Crystal record: MgHf2C (P63/mmc)

This crystal was modelled from MgTi2C (P63/mmc; itself a constructed crystal) by replacing Ti by Hf.

Structure relaxed by r2SCAN in our DFT code. Relaxed separately: PBEsol (our DFT code).

Computing times, on virtual CPUs of a shared AMD EPYC server
Method | k-points | One run
r2SCAN (our DFT code) | 13×13×3 | 51 s on 1 CPU
PBEsol (our DFT code) | 13×13×3 | 37 s on 1 CPU
r2SCAN-L (VASP) | 13×13×3 | not given
revTPSS (VASP) | 13×13×3 | not given
sX-LDA (VASP) | 10×10×2 | not given
HSE06 (our DFT code) | 11×11×3 | 38 s on 8 CPUs
One run is the wall time to compute the 8-atom cell from scratch, at fixed geometry with those k-points, plus any analysis of its bands, orbitals and charges, which differs between methods. sX-LDA (VASP) takes its exact exchange from every second k-point along each axis.

The formation energy's elemental references include diamond-cubic C. The resistivity is only the part that phonons cause in a perfect, ordered crystal, by the Boltzmann equation with harmonic phonons and no thermal expansion. In tests, half of 74 compounds measured 1.1 to 2 times r2SCAN's value, or 1.2 to 2.1 times PBEsol's, in part from their defects. A quarter measured more, carbides often several times as much, and a few about a third less than was computed. Spin-orbit coupling is left out, and can matter with Hf: in tests with Ta, W, Re, Ir and Pt, leaving it out put the resistivity 4 to 36% low. The mean over directions is the inverse of the mean conductivity, and is near a polycrystal's value.

The crystal is hexagonal (P63/mmc). Its primitive cell in POSCAR format:
MgHf2C
1.0
3.2794 0 0
-1.6397 2.8401 0
0 0 15.6467
C Mg Hf
2 2 4
Direct
0 0 0
0 0 0.5
0.3333 0.6667 0.25
0.6667 0.3333 0.75
0.3333 0.6667 0.5789
0.6667 0.3333 0.4211
0.6667 0.3333 0.0789
0.3333 0.6667 0.9211

Formation energy (eV/atom): r2SCAN gives −0.565, PBEsol gives −0.503
Volume per atom (Å³): r2SCAN gives 18.22, PBEsol gives 17.85
Resistivity from phonons at 300 K (mean over directions), in μΩ cm: r2SCAN gives 19.8, PBEsol gives 25.8
Bulk modulus (GPa): PBEsol gives 103

It has no band gap in r2SCAN, and the states at the Fermi level are mainly Hf d. It has none in sX-LDA or HSE06 either.

At 0 K, r2SCAN finds no imaginary vibration in a supercell of 400 atoms.